Relaxed structures: Cmc21 HfGeTe4(010) on Pnma Bi2S3(100)

1 cell of HfGeTe4(010) on 1 of Bi2S3(100), with [100] along [010]; the film is strained by +0.6% and +0.1% in the plane and −0.2% along its normal. The learned potential PET-MAD placed the film on the substrate, for up to three pairs of terminations. DFT then relaxed up to 6 Å on each side of the interface, with the rest of the substrate held and the rest of the film rigid, and the same atoms of each slab alone.

The interface (16 Bi, 6 Ge, 6 Hf, 24 S and 24 Te atoms), relaxed in r2SCAN+rVV10:
76
Lattice="3.9862 0 0 0 11.1017 0 0 0 60.48" pbc="T T F"
S 0.989 2.112 7.032
Bi 2.981 0.486 7.79
S 2.98 5.05 7.99
S 0.99 9.658 9.011
Bi 0.987 3.841 9.204
Bi 2.984 7.551 9.778
S 2.982 1.465 10.134
S 0.989 6.193 10.959
Bi 0.99 10.809 11.365
S 2.984 9.006 12.009
S 0.997 3.408 12.824
Bi 2.99 5.189 13.437
S 2.99 0.631 13.873
S 0.997 6.979 14.705
Bi 0.997 1.936 15.096
Bi 2.99 9.166 15.428
S 2.99 4.123 15.819
S 0.997 10.471 16.65
Bi 0.997 5.913 17.087
S 2.99 7.694 17.7
S 0.997 2.143 18.513
Bi 2.99 0.362 19.126
S 2.99 4.92 19.563
S 0.997 9.674 20.395
Bi 0.997 3.615 20.786
Bi 2.99 7.487 21.117
S 2.99 1.428 21.508
S 0.997 6.182 22.34
Bi 0.997 10.739 22.777
S 2.99 8.958 23.39
S 1.037 3.431 24.197
Bi 3.036 5.229 24.821
S 3.028 0.644 25.245
S 1.035 6.995 26.075
Bi 1.032 1.975 26.44
Bi 3.03 9.262 26.867
S 3.03 4.133 27.182
S 1.037 10.527 28.054
Bi 1.034 6.012 28.449
S 3.029 7.687 29.136
Te 3.061 1.615 29.957
Te 3.057 4.047 31.236
Te 1.065 10.044 31.587
Hf 1.066 1.972 32.112
Te 1.065 6.684 33.222
Ge 3.057 9.636 33.325
Ge 1.066 4.097 34.015
Te 3.059 1.136 34.107
Hf 3.058 7.541 35.231
Te 3.059 4.505 35.766
Te 1.062 9.612 36.063
Te 1.068 7.217 37.395
Te 1.064 1.667 38.021
Te 1.066 4.063 39.351
Te 3.058 10.049 39.653
Hf 3.058 1.969 40.182
Te 3.058 6.674 41.321
Ge 1.063 9.648 41.407
Ge 3.059 4.098 42.094
Te 1.066 1.123 42.181
Hf 1.067 7.523 43.318
Te 1.066 4.505 43.849
Te 3.055 9.612 44.146
Te 3.061 7.217 45.477
Te 3.057 1.667 46.103
Te 3.059 4.063 47.434
Te 1.065 10.049 47.736
Hf 1.065 1.969 48.265
Te 1.071 6.664 49.375
Ge 3.057 9.64 49.478
Ge 1.06 4.083 50.163
Te 3.057 1.107 50.262
Hf 3.063 7.54 51.368
Te 3.054 4.491 51.917
Te 1.068 9.603 52.254
Te 1.074 7.16 53.492

The strained slab of Cmc21 HfGeTe4(010) alone (6 Ge, 6 Hf and 24 Te atoms), relaxed in r2SCAN+rVV10:
36
Lattice="3.9862 0 0 0 11.1017 0 0 0 38.4" pbc="T T F"
Te 3.063 1.614 7.433
Te 3.063 4.046 8.678
Te 1.068 10.063 9.005
Hf 1.07 1.992 9.568
Te 1.069 6.681 10.687
Ge 3.061 9.636 10.758
Ge 1.07 4.093 11.466
Te 3.063 1.118 11.558
Hf 3.061 7.537 12.681
Te 3.063 4.506 13.214
Te 1.065 9.613 13.512
Te 1.071 7.218 14.843
Te 1.067 1.668 15.469
Te 1.07 4.064 16.8
Te 3.061 10.05 17.101
Hf 3.062 1.97 17.631
Te 3.062 6.675 18.769
Ge 1.067 9.649 18.855
Ge 3.062 4.1 19.543
Te 1.069 1.124 19.629
Hf 1.07 7.524 20.766
Te 1.069 4.506 21.297
Te 3.058 9.613 21.594
Te 3.064 7.218 22.926
Te 3.061 1.668 23.552
Te 3.063 4.064 24.882
Te 1.068 10.05 25.184
Hf 1.069 1.97 25.713
Te 1.074 6.665 26.823
Ge 3.06 9.641 26.926
Ge 1.064 4.084 27.612
Te 3.06 1.109 27.71
Hf 3.066 7.541 28.817
Te 3.058 4.492 29.366
Te 1.071 9.604 29.702
Te 1.077 7.162 30.941
